Relaxed structures from a DFT study of the reaction AsH3(g) → AsH2* + H* (dissociative adsorption) at the two atoms of one dimer (bare Si and bare Si) on clean Si(001)-2×1, with one Sb atom in the nearest like top site that isn't bonded to the site

They can include metastable forms and reference structures, such as a clean host or a free molecule. Learned potentials proposed many of the starting structures, and made any amorphous part.

A slab (H32SbSi111, net moment 1 μB), relaxed in r2SCAN+rVV10 with the first 64 atoms held:
144
Lattice="15.3748 0 0 0 15.3748 0 0 0 22.5" pbc="T T F"
H 1.922 0.789 6
H 5.766 0.789 6
H 9.609 0.789 6
H 13.453 0.789 6
H 1.922 3.055 6
H 5.766 3.055 6
H 9.609 3.055 6
H 13.453 3.055 6
H 1.922 4.633 6
H 5.766 4.633 6
H 9.609 4.633 6
H 13.453 4.633 6
H 1.922 6.899 6
H 5.766 6.899 6
H 9.609 6.899 6
H 13.453 6.899 6
H 1.922 8.476 6
H 5.766 8.476 6
H 9.609 8.476 6
H 13.453 8.476 6
H 1.922 10.742 6
H 5.766 10.742 6
H 9.609 10.742 6
H 13.453 10.742 6
H 1.922 12.32 6
H 5.766 12.32 6
H 9.609 12.32 6
H 13.453 12.32 6
H 1.922 14.586 6
H 5.766 14.586 6
H 9.609 14.586 6
H 13.453 14.586 6
Si 1.922 1.922 6.968
Si 5.766 1.922 6.968
Si 9.609 1.922 6.968
Si 13.453 1.922 6.968
Si 1.922 5.766 6.968
Si 5.766 5.766 6.968
Si 9.609 5.766 6.968
Si 13.453 5.766 6.968
Si 1.922 9.609 6.968
Si 5.766 9.609 6.968
Si 9.609 9.609 6.968
Si 13.453 9.609 6.968
Si 1.922 13.453 6.968
Si 5.766 13.453 6.968
Si 9.609 13.453 6.968
Si 13.453 13.453 6.968
Si 0 1.922 8.327
Si 3.844 1.922 8.327
Si 7.687 1.922 8.327
Si 11.531 1.922 8.327
Si 0 5.766 8.327
Si 3.844 5.766 8.327
Si 7.687 5.766 8.327
Si 11.531 5.766 8.327
Si 0 9.609 8.327
Si 3.844 9.609 8.327
Si 7.687 9.609 8.327
Si 11.531 9.609 8.327
Si 0 13.453 8.327
Si 3.844 13.453 8.327
Si 7.687 13.453 8.327
Si 11.531 13.453 8.327
Si 3.863 -0.001 9.684
Si 7.631 0.001 9.688
Si 11.544 -0.001 9.687
Si 3.909 3.844 9.683
Si 7.664 3.844 9.683
Si 11.588 3.844 9.681
Si 15.359 3.844 9.685
Si 3.863 7.688 9.684
Si 7.631 7.686 9.688
Si 11.544 7.688 9.687
Si 15.314 7.689 9.679
Si 3.906 11.531 9.679
Si 7.671 11.531 9.684
Si 11.597 11.531 9.68
Si 15.357 11.531 9.687
Si 15.314 15.373 9.679
Si 1.892 -0.001 10.938
Si 1.954 3.844 10.941
Si 9.632 3.844 10.937
Si 1.893 7.688 10.938
Si 1.953 11.531 10.94
Si 9.643 11.531 10.935
Si 9.584 0.008 10.96
Si 9.584 7.679 10.96
Si 5.739 0.001 11.142
Si 5.791 3.844 11.148
Si 13.476 3.844 11.136
Si 5.739 7.687 11.142
Si 13.427 7.697 11.133
Si 5.79 11.531 11.136
Si 13.479 11.531 11.144
Si 13.427 15.366 11.133
Si 1.923 1.92 12.266
Si 9.575 1.94 12.275
Si 9.575 5.748 12.275
Si 1.923 5.767 12.266
Si 1.92 9.609 12.266
Si 9.611 9.615 12.269
Si 9.61 13.447 12.27
Si 1.92 13.453 12.267
Si 13.469 1.915 12.532
Si 13.468 5.773 12.532
Si 5.76 9.613 12.544
Si 5.76 13.449 12.544
Si 5.769 1.917 12.555
Si 5.769 5.77 12.555
Si 13.449 9.61 12.555
Si 13.449 13.452 12.554
Si 0.11 1.809 13.803
Si 7.802 1.835 13.791
Si 11.432 1.948 13.764
Si 3.738 2.027 13.801
Si 3.738 5.661 13.8
Si 11.431 5.741 13.764
Si 0.109 5.877 13.803
Si 7.802 5.852 13.791
Si 0.105 9.501 13.802
Si 7.786 9.523 13.795
Si 3.735 9.718 13.802
Si 11.421 9.732 13.813
Si 3.735 13.346 13.803
Si 11.422 13.331 13.813
Si 7.786 13.538 13.795
Si 0.105 13.56 13.803
Si 2.851 0.001 14.537
Si 0.986 3.843 14.534
Si 2.851 7.688 14.537
Si 10.489 7.729 14.535
Si 0.989 11.531 14.537
Si 8.684 11.531 14.539
Si 10.49 15.335 14.534
Si 10.775 3.844 14.974
Si 8.273 7.695 15.218
Si 8.274 15.367 15.217
Si 3.21 3.845 15.254
Si 0.626 7.69 15.265
Si 3.213 11.532 15.261
Si 10.907 11.531 15.285
Si 0.626 15.372 15.266
Sb 8.175 3.843 15.428

A slab (H32SbSi111, net moment 1 μB), relaxed in r2SCAN+rVV10 with the first 64 atoms held:
144
Lattice="15.3748 0 0 0 15.3748 0 0 0 22.5" pbc="T T F"
H 1.922 0.789 6
H 5.766 0.789 6
H 9.609 0.789 6
H 13.453 0.789 6
H 1.922 3.055 6
H 5.766 3.055 6
H 9.609 3.055 6
H 13.453 3.055 6
H 1.922 4.633 6
H 5.766 4.633 6
H 9.609 4.633 6
H 13.453 4.633 6
H 1.922 6.899 6
H 5.766 6.899 6
H 9.609 6.899 6
H 13.453 6.899 6
H 1.922 8.476 6
H 5.766 8.476 6
H 9.609 8.476 6
H 13.453 8.476 6
H 1.922 10.742 6
H 5.766 10.742 6
H 9.609 10.742 6
H 13.453 10.742 6
H 1.922 12.32 6
H 5.766 12.32 6
H 9.609 12.32 6
H 13.453 12.32 6
H 1.922 14.586 6
H 5.766 14.586 6
H 9.609 14.586 6
H 13.453 14.586 6
Si 1.922 1.922 6.968
Si 5.766 1.922 6.968
Si 9.609 1.922 6.968
Si 13.453 1.922 6.968
Si 1.922 5.766 6.968
Si 5.766 5.766 6.968
Si 9.609 5.766 6.968
Si 13.453 5.766 6.968
Si 1.922 9.609 6.968
Si 5.766 9.609 6.968
Si 9.609 9.609 6.968
Si 13.453 9.609 6.968
Si 1.922 13.453 6.968
Si 5.766 13.453 6.968
Si 9.609 13.453 6.968
Si 13.453 13.453 6.968
Si 0 1.922 8.327
Si 3.844 1.922 8.327
Si 7.687 1.922 8.327
Si 11.531 1.922 8.327
Si 0 5.766 8.327
Si 3.844 5.766 8.327
Si 7.687 5.766 8.327
Si 11.531 5.766 8.327
Si 0 9.609 8.327
Si 3.844 9.609 8.327
Si 7.687 9.609 8.327
Si 11.531 9.609 8.327
Si 0 13.453 8.327
Si 3.844 13.453 8.327
Si 7.687 13.453 8.327
Si 11.531 13.453 8.327
Si 7.674 -0.001 9.687
Si 11.586 0 9.689
Si 15.356 -0.001 9.684
Si 3.862 3.844 9.685
Si 7.634 3.844 9.682
Si 11.562 3.844 9.678
Si 15.313 3.844 9.682
Si 3.904 7.689 9.679
Si 7.674 7.688 9.687
Si 11.586 7.687 9.689
Si 15.356 7.689 9.684
Si 3.858 11.531 9.686
Si 7.62 11.531 9.68
Si 11.545 11.531 9.684
Si 15.31 11.531 9.681
Si 3.904 15.373 9.679
Si 1.951 0 10.939
Si 1.893 3.844 10.94
Si 9.598 3.844 10.93
Si 1.951 7.687 10.939
Si 1.888 11.531 10.941
Si 9.574 11.531 10.937
Si 9.633 0.006 10.963
Si 9.633 7.682 10.963
Si 13.48 0 11.14
Si 5.744 3.843 11.136
Si 13.432 3.843 11.144
Si 5.791 7.697 11.133
Si 13.48 7.687 11.14
Si 5.735 11.531 11.142
Si 13.424 11.531 11.139
Si 5.791 15.364 11.133
Si 1.925 1.921 12.267
Si 9.643 1.944 12.269
Si 9.643 5.743 12.269
Si 1.925 5.766 12.266
Si 1.921 9.608 12.267
Si 9.605 9.616 12.275
Si 9.604 13.446 12.274
Si 1.921 13.454 12.267
Si 5.751 1.913 12.532
Si 13.455 1.917 12.549
Si 5.75 5.773 12.533
Si 13.456 5.77 12.549
Si 13.455 9.612 12.547
Si 13.455 13.45 12.547
Si 5.766 9.612 12.554
Si 5.766 13.45 12.555
Si 7.799 1.935 13.742
Si 7.799 5.751 13.742
Si 3.736 1.811 13.806
Si 11.426 1.848 13.792
Si 0.108 2.028 13.798
Si 0.109 5.658 13.799
Si 11.426 5.839 13.791
Si 3.736 5.878 13.806
Si 3.736 9.503 13.803
Si 11.428 9.518 13.803
Si 0.106 9.714 13.804
Si 7.789 9.747 13.816
Si 0.106 13.346 13.803
Si 7.79 13.315 13.816
Si 11.428 13.545 13.802
Si 3.736 13.56 13.803
Si 0.992 0 14.536
Si 2.858 3.844 14.54
Si 0.993 7.686 14.536
Si 8.711 7.743 14.518
Si 2.849 11.532 14.535
Si 8.713 15.318 14.518
Si 10.533 11.531 14.55
Si 10.915 3.844 14.902
Si 10.922 0.005 15.22
Si 10.921 7.683 15.219
Si 0.633 3.843 15.257
Si 3.217 7.691 15.267
Si 0.627 11.53 15.261
Si 8.308 11.531 15.298
Si 3.216 15.373 15.266
Sb 8.325 3.843 15.456

A slab (AsH35SbSi111, net moment 1 μB), relaxed in r2SCAN+rVV10 with the first 64 atoms held:
148
Lattice="15.3748 0 0 0 15.3748 0 0 0 25" pbc="T T F"
H 1.922 0.789 6
H 5.766 0.789 6
H 9.609 0.789 6
H 13.453 0.789 6
H 1.922 3.055 6
H 5.766 3.055 6
H 9.609 3.055 6
H 13.453 3.055 6
H 1.922 4.633 6
H 5.766 4.633 6
H 9.609 4.633 6
H 13.453 4.633 6
H 1.922 6.899 6
H 5.766 6.899 6
H 9.609 6.899 6
H 13.453 6.899 6
H 1.922 8.476 6
H 5.766 8.476 6
H 9.609 8.476 6
H 13.453 8.476 6
H 1.922 10.742 6
H 5.766 10.742 6
H 9.609 10.742 6
H 13.453 10.742 6
H 1.922 12.32 6
H 5.766 12.32 6
H 9.609 12.32 6
H 13.453 12.32 6
H 1.922 14.586 6
H 5.766 14.586 6
H 9.609 14.586 6
H 13.453 14.586 6
Si 1.922 1.922 6.968
Si 5.766 1.922 6.968
Si 9.609 1.922 6.968
Si 13.453 1.922 6.968
Si 1.922 5.766 6.968
Si 5.766 5.766 6.968
Si 9.609 5.766 6.968
Si 13.453 5.766 6.968
Si 1.922 9.609 6.968
Si 5.766 9.609 6.968
Si 9.609 9.609 6.968
Si 13.453 9.609 6.968
Si 1.922 13.453 6.968
Si 5.766 13.453 6.968
Si 9.609 13.453 6.968
Si 13.453 13.453 6.968
Si 0 1.922 8.327
Si 3.844 1.922 8.327
Si 7.687 1.922 8.327
Si 11.531 1.922 8.327
Si 0 5.766 8.327
Si 3.844 5.766 8.327
Si 7.687 5.766 8.327
Si 11.531 5.766 8.327
Si 0 9.609 8.327
Si 3.844 9.609 8.327
Si 7.687 9.609 8.327
Si 11.531 9.609 8.327
Si 0 13.453 8.327
Si 3.844 13.453 8.327
Si 7.687 13.453 8.327
Si 11.531 13.453 8.327
Si 7.674 0 9.686
Si 11.583 0 9.69
Si 15.352 -0.001 9.685
Si 3.862 3.844 9.686
Si 7.64 3.845 9.685
Si 11.561 3.844 9.68
Si 15.311 3.844 9.685
Si 3.903 7.689 9.675
Si 7.674 7.689 9.682
Si 11.586 7.686 9.686
Si 15.352 7.688 9.684
Si 3.86 11.531 9.686
Si 7.629 11.53 9.683
Si 11.55 11.533 9.683
Si 15.309 11.53 9.683
Si 3.904 15.372 9.678
Si 1.95 -0.001 10.937
Si 1.892 3.845 10.944
Si 9.603 3.854 10.94
Si 1.95 7.688 10.933
Si 1.889 11.529 10.942
Si 9.586 11.534 10.94
Si 9.63 0.011 10.965
Si 9.632 7.683 10.953
Si 13.475 -0.001 11.144
Si 5.746 3.842 11.134
Si 13.428 3.847 11.149
Si 5.789 7.693 11.124
Si 13.476 7.687 11.142
Si 5.738 11.53 11.138
Si 13.423 11.526 11.144
Si 5.791 15.363 11.13
Si 1.922 1.919 12.267
Si 9.644 1.949 12.271
Si 1.921 5.772 12.266
Si 9.65 5.756 12.271
Si 1.921 9.604 12.267
Si 9.618 9.617 12.258
Si 1.92 13.453 12.267
Si 9.604 13.451 12.277
Si 5.751 1.91 12.53
Si 5.758 5.773 12.527
Si 5.773 9.607 12.542
Si 13.446 1.919 12.552
Si 13.434 5.774 12.557
Si 13.437 9.605 12.554
Si 5.767 13.448 12.551
Si 13.448 13.449 12.551
Si 7.797 1.926 13.737
Si 7.812 5.759 13.719
Si 3.738 1.807 13.802
Si 11.417 1.857 13.804
Si 0.103 2.024 13.799
Si 0.099 5.663 13.799
Si 3.742 5.876 13.795
Si 11.408 5.87 13.816
Si 3.745 9.502 13.794
Si 11.414 9.477 13.82
Si 0.101 9.709 13.801
Si 7.821 9.706 13.755
Si 0.103 13.345 13.802
Si 7.785 13.306 13.818
Si 11.421 13.537 13.809
Si 3.738 13.56 13.8
Si 2.86 3.843 14.527
Si 2.853 11.53 14.527
Si 10.533 11.506 14.533
Si 8.708 15.309 14.526
Si 0.991 15.373 14.537
Si 0.985 7.685 14.55
Si 8.591 7.72 14.754
Si 10.918 3.859 14.919
Si 10.916 0.003 15.221
Si 0.638 3.844 15.246
Si 3.227 7.689 15.262
Si 10.938 7.68 15.325
Si 0.633 11.526 15.252
Si 8.305 11.492 15.254
Si 3.217 15.371 15.265
Sb 8.315 3.842 15.431
H 5.825 7.747 16.648
As 7.327 7.76 16.824
H 7.519 8.966 17.691
H 7.52 6.655 17.819
